Relaxed structures: Fm-3m Pb(110) on C2/m AlNbO4(001)

5 cells of Pb(110) on 4 of AlNbO4(001), with [1-12] along [1-10]; the film is strained by +4.4% and +0.0% in the plane and −2.3% along its normal. The learned potential PET-MAD placed the film on the substrate, for up to three pairs of terminations. DFT then relaxed up to 6 Å on each side of the interface, with the rest of the substrate held and the rest of the film rigid, and the same atoms of each slab alone.

The interface (Al24Nb24O96Pb35), relaxed in r2SCAN+rVV10:
179
Lattice="1.8774 6.0536 0 -13.142 6.0536 0 0 0 43.2" pbc="T T F"
O -1.879 2.042 6.793
O -11.266 8.096 6.793
O -7.511 8.096 6.793
O -3.756 8.096 6.793
O -7.51 4.274 6.926
O -3.755 4.274 6.926
O 0 4.274 6.926
O -9.387 10.327 6.926
O -9.387 5.829 7.049
O -5.632 5.829 7.049
O -1.877 5.829 7.049
O -11.264 11.882 7.049
Al -5.632 3.841 7.173
Al -1.877 3.84 7.173
Al -11.264 9.894 7.173
Al -7.509 9.894 7.173
Nb -11.265 6.357 7.44
Nb -7.51 6.357 7.44
Nb -3.755 6.357 7.44
Nb -0.001 6.357 7.44
O -5.633 3.739 8.963
O -1.879 3.739 8.963
O -11.266 9.792 8.963
O -7.511 9.792 8.963
O -11.266 6.489 9.228
O -7.511 6.489 9.228
O -3.756 6.489 9.228
O -0.001 6.489 9.228
Nb -5.635 3.883 10.746
Nb -1.88 3.883 10.746
Nb -11.267 9.937 10.746
Nb -7.513 9.936 10.746
O -7.511 4.408 10.944
O -3.756 4.408 10.944
O -0.002 4.408 10.944
O -9.389 10.462 10.944
Al -11.265 6.345 11.079
Al -7.51 6.345 11.079
Al -3.755 6.345 11.079
Al 0 6.345 11.079
O -1.879 2.115 11.334
O -9.386 6.001 11.302
O -5.632 6.001 11.302
O -1.877 6.001 11.302
O -11.266 8.168 11.334
O -7.511 8.168 11.334
O -3.756 8.168 11.334
O -11.264 12.054 11.302
O -5.632 4.049 13.028
O -1.877 4.049 13.028
O -11.265 10.102 13.028
O -7.51 10.102 13.028
O -11.265 6.226 13.059
O -7.51 6.226 13.059
O -3.755 6.226 13.059
O 0 6.226 13.059
Al -9.387 5.876 13.27
Al -5.632 5.876 13.27
Al -1.877 5.876 13.27
Al -11.265 11.929 13.27
O -3.755 1.758 13.438
O 0 1.757 13.438
O -9.387 7.811 13.438
O -5.632 7.811 13.438
Nb -1.877 2.283 13.645
Nb -11.265 8.337 13.645
Nb -7.51 8.337 13.645
Nb -3.755 8.337 13.645
O -9.387 5.721 15.096
O -5.632 5.721 15.096
O -1.877 5.721 15.096
O -11.265 11.775 15.096
O -1.877 2.424 15.432
O -11.265 8.478 15.432
O -7.51 8.478 15.432
O -3.755 8.478 15.432
Nb -9.387 5.863 16.884
Nb -5.632 5.863 16.884
Nb -1.877 5.863 16.884
Nb -11.265 11.916 16.884
O -11.265 6.388 17.09
O -7.51 6.388 17.09
O -3.755 6.388 17.09
O 0 6.388 17.09
Al -1.877 2.27 17.258
Al -11.265 8.323 17.258
Al -7.51 8.323 17.258
Al -3.755 8.323 17.258
O -3.755 1.919 17.469
O 0 1.919 17.469
O -5.632 4.097 17.5
O -1.877 4.097 17.5
O -9.387 7.973 17.469
O -5.632 7.973 17.469
O -11.265 10.15 17.5
O -7.51 10.15 17.5
O -1.878 2.147 19.23
O -9.388 6.034 19.187
O -5.633 6.035 19.189
O -1.877 6.035 19.186
O -11.264 8.201 19.229
O -7.51 8.202 19.227
O -3.756 8.201 19.229
O -11.265 12.087 19.183
Al -3.756 1.801 19.457
Al 0 1.8 19.456
Al -9.387 7.856 19.451
Al -5.633 7.857 19.452
O -7.511 3.737 19.583
O -3.756 3.735 19.581
O 0 3.733 19.586
O -9.387 9.788 19.584
Nb -5.632 4.261 19.781
Nb -1.878 4.261 19.779
Nb -11.266 10.315 19.78
Nb -7.51 10.315 19.782
O 0.004 1.65 21.299
O -9.378 7.714 21.298
O -5.638 7.725 21.301
O -1.889 7.718 21.304
O -9.387 4.401 21.564
O -5.631 4.397 21.563
O -1.884 4.402 21.559
O -11.265 10.461 21.561
Nb -3.761 1.79 23.095
Nb -0.002 1.785 23.09
Nb -9.39 7.85 23.084
Nb -5.638 7.856 23.087
O -1.879 2.322 23.438
Al -5.619 4.294 23.359
Al -1.884 4.293 23.355
O -11.263 8.381 23.444
Al -11.284 10.36 23.357
Al -7.508 10.358 23.361
O -7.513 8.385 23.473
O -3.762 8.375 23.472
O -7.506 3.888 23.595
O -3.757 3.88 23.598
O -0.007 3.883 23.585
O -9.392 9.943 23.589
O -0.007 0.046 23.73
O -9.382 6.108 23.726
O -5.632 6.103 23.719
O -1.89 6.093 23.716
Pb -7.727 5.172 26.529
Pb -2.821 1.523 26.625
Pb 0.567 2.809 26.621
Pb -4.27 6.361 26.558
Pb -9.172 10.047 26.581
Pb -5.271 3.387 27.91
Pb 1.514 5.795 27.919
Pb -10.123 7.029 27.916
Pb -6.73 8.175 27.892
Pb -1.894 4.549 27.974
Pb -2.829 1.546 29.804
Pb 0.608 2.761 29.803
Pb -7.729 5.171 29.78
Pb -4.374 6.372 29.789
Pb -9.179 10.012 29.81
Pb -5.264 3.357 31.457
Pb -1.885 4.568 31.457
Pb 1.495 5.778 31.457
Pb -10.145 6.989 31.457
Pb -6.766 8.2 31.457
Pb -2.819 1.545 33.155
Pb 0.56 2.756 33.155
Pb -7.7 5.177 33.155
Pb -4.321 6.388 33.155
Pb -9.202 10.02 33.155
Pb -5.274 3.347 34.974
Pb -1.894 4.558 34.974
Pb 1.485 5.769 34.974
Pb -10.155 6.979 34.974
Pb -6.776 8.19 34.974
Pb -2.828 1.537 36.398
Pb 0.551 2.748 36.398
Pb -7.709 5.169 36.398
Pb -4.33 6.38 36.398
Pb -9.211 10.012 36.398

The strained slab of Fm-3m Pb(110) alone (Pb35), relaxed in r2SCAN+rVV10:
35
Lattice="1.8774 6.0536 0 -13.142 6.0536 0 0 0 23.04" pbc="T T F"
Pb -2.831 1.545 6.674
Pb 0.559 2.741 6.658
Pb -7.723 5.153 6.668
Pb -4.348 6.385 6.672
Pb -9.235 10.022 6.658
Pb -5.261 3.358 8.022
Pb -1.875 4.583 8.011
Pb 1.494 5.78 8.014
Pb -10.137 6.99 8.011
Pb -6.782 8.189 8.011
Pb 0.56 2.76 9.848
Pb -2.813 1.552 9.857
Pb -7.716 5.173 9.857
Pb -4.328 6.388 9.858
Pb -9.212 10.024 9.851
Pb -5.269 3.36 11.543
Pb -1.889 4.57 11.543
Pb 1.49 5.781 11.543
Pb -10.15 6.992 11.543
Pb -6.771 8.202 11.543
Pb -2.824 1.548 13.24
Pb 0.556 2.759 13.24
Pb -7.705 5.18 13.24
Pb -4.325 6.391 13.24
Pb -9.207 10.023 13.24
Pb -5.278 3.35 15.059
Pb -1.899 4.561 15.059
Pb 1.481 5.771 15.059
Pb -10.159 6.982 15.059
Pb -6.78 8.193 15.059
Pb -2.833 1.54 16.483
Pb 0.547 2.751 16.483
Pb -7.714 5.172 16.483
Pb -4.334 6.383 16.483
Pb -9.216 10.015 16.483
